Relaxed structures from a DFT study of CH3NH2 adsorbed on W(110)

They can include metastable forms and reference structures, such as a clean host or a free molecule. Learned potentials proposed many of the starting structures, and made any amorphous part.

A slab (CH5NW64), relaxed in rev-vdW-DF2 with the first 32 atoms held:
71
Lattice="10.9878 0 0 -3.6626 10.3594 0 0 0 25" pbc="T T F"
W 0 0 6
W 2.747 0 6
W 5.494 0 6
W 8.241 0 6
W -0.916 2.59 6
W 1.831 2.59 6
W 4.578 2.59 6
W 7.325 2.59 6
W -1.831 5.18 6
W 0.916 5.18 6
W 3.663 5.18 6
W 6.41 5.18 6
W -2.747 7.769 6
W 0 7.769 6
W 2.747 7.769 6
W 5.494 7.769 6
W 0.916 1.295 8.243
W 3.663 1.295 8.243
W 6.41 1.295 8.243
W 9.156 1.295 8.243
W 0 3.885 8.243
W 2.747 3.885 8.243
W 5.494 3.885 8.243
W 8.241 3.885 8.243
W -0.916 6.475 8.243
W 1.831 6.475 8.243
W 4.578 6.475 8.243
W 7.325 6.475 8.243
W -1.831 9.064 8.243
W 0.916 9.064 8.243
W 3.663 9.064 8.243
W 6.41 9.064 8.243
W 0.002 0.001 10.486
W 5.494 0.001 10.488
W 8.244 0.002 10.486
W -0.915 2.589 10.49
W 1.831 2.588 10.486
W 4.579 2.593 10.487
W 7.325 2.59 10.489
W -1.831 5.18 10.489
W 0.916 5.176 10.486
W 3.663 5.182 10.486
W 6.409 5.181 10.491
W -0.001 7.768 10.485
W 2.732 7.78 10.495
W 5.492 7.769 10.485
W 8.237 7.769 10.486
W -0.901 10.349 10.496
W 3.669 1.313 12.641
W -0.923 6.462 12.646
W 1.824 6.459 12.641
W -1.842 9.057 12.641
W 3.677 9.077 12.64
W 0.92 1.294 12.66
W 6.418 1.308 12.651
W 9.16 1.296 12.659
W 0.002 3.881 12.659
W 2.747 3.885 12.658
W 5.492 3.889 12.66
W 8.24 3.884 12.664
W 4.572 6.479 12.66
W 7.321 6.474 12.658
W 6.41 9.065 12.657
W 0.912 9.061 12.787
N 0.976 9.099 15.07
H 1.845 8.603 15.304
H 1.148 10.086 15.297
H -1.061 9.108 15.631
H -0.277 7.509 15.673
C -0.138 8.574 15.898
H 0.067 8.707 16.972

A slab (CH5NW64), relaxed in rev-vdW-DF2 with the first 32 atoms held:
71
Lattice="10.9878 0 0 -3.6626 10.3594 0 0 0 25" pbc="T T F"
W 0 0 6
W 2.747 0 6
W 5.494 0 6
W 8.241 0 6
W -0.916 2.59 6
W 1.831 2.59 6
W 4.578 2.59 6
W 7.325 2.59 6
W -1.831 5.18 6
W 0.916 5.18 6
W 3.663 5.18 6
W 6.41 5.18 6
W -2.747 7.769 6
W 0 7.769 6
W 2.747 7.769 6
W 5.494 7.769 6
W 0.916 1.295 8.243
W 3.663 1.295 8.243
W 6.41 1.295 8.243
W 9.156 1.295 8.243
W 0 3.885 8.243
W 2.747 3.885 8.243
W 5.494 3.885 8.243
W 8.241 3.885 8.243
W -0.916 6.475 8.243
W 1.831 6.475 8.243
W 4.578 6.475 8.243
W 7.325 6.475 8.243
W -1.831 9.064 8.243
W 0.916 9.064 8.243
W 3.663 9.064 8.243
W 6.41 9.064 8.243
W 2.747 0.003 10.487
W 5.494 -0.001 10.489
W 8.241 -0.001 10.49
W 1.832 2.591 10.486
W 4.578 2.59 10.491
W 7.326 2.59 10.489
W 10.071 2.586 10.486
W 0.901 5.19 10.494
W 3.661 5.179 10.486
W 6.407 5.179 10.487
W 9.155 5.179 10.486
W -2.732 7.759 10.494
W 0.001 7.771 10.486
W 2.75 7.771 10.486
W 5.495 7.77 10.485
W -3.663 10.358 10.485
W -0.005 3.867 12.639
W 1.846 6.485 12.639
W 7.315 6.462 12.642
W -1.823 9.078 12.642
W 0.916 1.294 12.658
W 3.661 1.298 12.66
W 6.41 1.294 12.663
W 9.157 1.292 12.66
W 2.743 3.888 12.66
W 5.49 3.885 12.66
W 8.235 3.872 12.651
W 4.579 6.474 12.658
W 0.925 9.074 12.652
W 3.666 9.064 12.66
W 6.413 9.062 12.655
W -0.925 6.481 12.786
N -0.866 6.437 15.071
H -0.861 5.438 15.307
H 0.066 6.796 15.31
H 8.105 6.733 15.634
H -1.882 8.204 15.637
C -1.892 7.134 15.887
H -1.7 7.001 16.963

A slab (CH5NW64), relaxed in rev-vdW-DF2 with the first 32 atoms held:
71
Lattice="10.9878 0 0 -3.6626 10.3594 0 0 0 25" pbc="T T F"
W 0 0 6
W 2.747 0 6
W 5.494 0 6
W 8.241 0 6
W -0.916 2.59 6
W 1.831 2.59 6
W 4.578 2.59 6
W 7.325 2.59 6
W -1.831 5.18 6
W 0.916 5.18 6
W 3.663 5.18 6
W 6.41 5.18 6
W -2.747 7.769 6
W 0 7.769 6
W 2.747 7.769 6
W 5.494 7.769 6
W 0.916 1.295 8.243
W 3.663 1.295 8.243
W 6.41 1.295 8.243
W 9.156 1.295 8.243
W 0 3.885 8.243
W 2.747 3.885 8.243
W 5.494 3.885 8.243
W 8.241 3.885 8.243
W -0.916 6.475 8.243
W 1.831 6.475 8.243
W 4.578 6.475 8.243
W 7.325 6.475 8.243
W -1.831 9.064 8.243
W 0.916 9.064 8.243
W 3.663 9.064 8.243
W 6.41 9.064 8.243
W 0.001 0 10.485
W 5.495 0.001 10.487
W 8.244 0.002 10.486
W -0.915 2.589 10.49
W 1.831 2.588 10.485
W 4.578 2.592 10.487
W 7.325 2.59 10.489
W -1.831 5.18 10.489
W 0.915 5.176 10.486
W 3.663 5.181 10.486
W 6.409 5.18 10.491
W -0.001 7.769 10.486
W 2.733 7.78 10.494
W 5.492 7.769 10.486
W 8.238 7.769 10.487
W -0.901 10.349 10.494
W 3.671 1.309 12.642
W 1.827 6.458 12.639
W -1.841 9.052 12.642
W 3.677 9.075 12.639
W 0.919 1.293 12.655
W 6.419 1.305 12.652
W 9.159 1.295 12.66
W 0.001 3.882 12.66
W 2.747 3.884 12.658
W 5.493 3.888 12.66
W 8.241 3.884 12.663
W -0.921 6.463 12.651
W 4.574 6.478 12.66
W 7.321 6.474 12.66
W 6.41 9.064 12.658
W 0.907 9.071 12.786
N 0.966 9.034 15.071
H 0.99 8.036 15.31
H 1.892 9.411 15.309
H 3.586 0.425 15.638
H -1.056 9.299 15.631
C -0.071 9.714 15.887
H 0.121 9.582 16.963
